Relaxed structures from a DFT study of N on O's site in MgO (Fm-3m)

They can include metastable forms, forms that only their symmetry keeps from distorting, and reference structures, such as a clean host or a free molecule. Many lattices were held, and may come from another functional. Learned potentials proposed many of the starting structures, and made any amorphous part.

A supercell with the defect (80 Mg, 1 N and 79 O atoms, charge +2, net moment 1 μB), relaxed in HSE06:
160
Lattice="4.2038 8.4076 -8.4076 8.4076 8.4076 4.2038 8.4076 -8.4076 4.2038" pbc="T T T"
N 6.304 6.844 -6.849
Mg 4.093 6.331 -6.337
O 8.435 8.435 -6.28
Mg 6.302 8.665 -6.06
O 6.298 4.264 -4.271
O 4.248 6.323 -4.255
O 8.356 6.322 -4.258
O 8.39 2.113 -4.22
Mg 10.494 2.104 -4.21
O 2.117 4.205 -4.211
Mg 4.211 4.214 -4.222
Mg 8.393 4.215 -4.226
O 10.503 4.204 -4.225
Mg 10.519 6.311 -4.211
Mg 8.433 8.424 -4.185
O 10.512 8.408 -4.205
O 8.398 10.519 -4.203
Mg 10.507 10.512 -4.209
O 10.501 12.606 -4.211
Mg 6.301 6.343 -4.071
O 6.303 8.434 -4.136
O 8.397 0.006 -2.109
Mg 10.475 0.017 -2.098
O 12.579 0.029 -2.078
O 2.107 2.049 -2.054
Mg 4.194 2.092 -2.098
O 6.285 2.104 -2.111
Mg 8.395 2.108 -2.115
O 10.497 2.111 -2.122
Mg 12.578 2.132 -2.101
O 14.712 2.171 -2.105
O 4.202 4.205 -2.111
Mg 6.296 4.199 -2.098
O 8.387 4.214 -2.127
Mg 10.495 4.205 -2.123
O 12.605 4.212 -2.119
Mg 14.713 4.246 -2.089
O 6.3 6.311 -2.079
Mg 8.408 6.309 -2.098
O 10.495 6.302 -2.128
Mg 12.61 6.31 -2.117
O 14.711 6.314 -2.106
O 8.408 8.409 -2.107
Mg 10.513 8.409 -2.12
O 12.609 8.404 -2.113
Mg 14.711 8.397 -2.111
Mg 8.414 10.517 -2.099
O 10.517 10.522 -2.111
Mg 12.602 10.489 -2.116
O 14.707 10.477 -2.109
Mg 14.71 12.468 -2.145
Mg 10.496 12.611 -2.113
O 12.656 12.655 -2.125
O 16.768 12.652 -2.124
Mg 6.336 -2.117 -0.019
O 8.412 -2.106 -0.006
Mg 10.496 -2.097 -0.007
Mg 4.279 -0.041 0.036
O 6.31 -0.002 -0.003
Mg 8.405 0.001 -0.006
O 10.501 -0.002 -0.007
Mg 12.579 0.016 0.019
O 4.147 2.056 0.009
Mg 6.309 2.101 -0.006
O 8.401 2.103 -0.017
Mg 10.499 2.094 -0.021
O 12.616 2.111 -0.005
Mg 2.103 2.271 0.014
Mg 4.212 4.231 -0.002
O 6.293 4.195 -0.008
Mg 8.396 4.198 -0.02
O 10.503 4.194 -0.031
Mg 12.608 4.21 -0.016
O 14.711 4.221 0.005
Mg 16.815 4.212 -0.003
Mg 6.3 6.309 -0.001
O 8.404 6.307 -0.012
Mg 10.508 6.282 -0.048
O 12.608 6.309 -0.015
Mg 14.716 6.312 -0.007
O 16.81 6.307 -0.008
Mg 18.886 6.291 -0.025
Mg 8.403 8.407 -0.024
O 10.512 8.408 -0.048
Mg 12.621 8.402 -0.031
O 14.699 8.408 0.006
Mg 16.804 8.406 -0.005
O 18.905 8.406 -0.003
Mg 20.94 8.368 0.035
Mg 10.515 10.522 -0.024
O 12.609 10.511 -0.006
Mg 14.705 10.495 -0.001
Mg 14.713 2.173 0.066
O 2.101 -0.535 0.527
Mg 10.511 8.386 1.93
Mg 10.506 4.132 2.023
O 10.509 6.3 2.028
Mg 6.324 -4.211 2.095
O 8.424 -4.215 2.104
Mg 10.515 -4.182 2.083
Mg 4.313 -2.08 2.07
O 6.325 -2.102 2.094
Mg 8.416 -2.097 2.094
O 10.519 -2.098 2.081
Mg 12.601 -2.092 2.114
Mg 6.333 0.018 2.112
O 8.407 0.002 2.095
Mg 10.503 -0.002 2.093
O 12.611 0 2.102
Mg 14.711 0.026 2.133
Mg 4.231 2.132 2.107
O 6.308 2.109 2.092
Mg 8.403 2.096 2.087
O 10.508 2.085 2.078
Mg 12.611 2.098 2.102
O 14.716 2.116 2.12
Mg 6.303 4.204 2.09
O 8.412 4.199 2.083
O 12.603 4.2 2.09
Mg 14.719 4.213 2.108
O 16.816 4.205 2.103
O 6.302 6.309 2.088
Mg 8.378 6.292 2.068
Mg 12.64 6.293 2.068
O 14.715 6.311 2.094
Mg 16.81 6.307 2.092
O 18.898 6.308 2.092
O 8.466 8.391 2.147
O 12.554 8.391 2.143
Mg 14.716 8.406 2.098
Mg 10.509 6.052 3.942
O 8.462 -6.351 4.213
Mg 8.399 -4.177 4.196
O 10.513 -4.159 4.193
O 8.407 -2.097 4.192
Mg 10.509 -2.084 4.196
O 12.612 -2.094 4.199
Mg 8.408 -0.002 4.197
O 10.508 -0.004 4.193
Mg 12.611 0 4.204
O 14.727 0.006 4.216
O 8.402 2.097 4.197
Mg 10.506 2.063 4.174
O 12.617 2.096 4.206
Mg 14.725 2.103 4.211
O 16.833 2.093 4.214
O 10.508 4.128 4.173
Mg 8.376 4.176 4.182
Mg 12.641 4.175 4.187
O 14.724 4.196 4.21
Mg 16.823 4.199 4.203
O 8.377 6.273 4.171
O 12.641 6.272 4.172
O 12.612 -4.196 6.296
Mg 12.608 -2.096 6.298
O 12.61 -0.001 6.304
Mg 14.706 -0.002 6.304
Mg 12.616 2.081 6.299
O 14.721 2.1 6.314
Mg 16.828 2.089 6.315
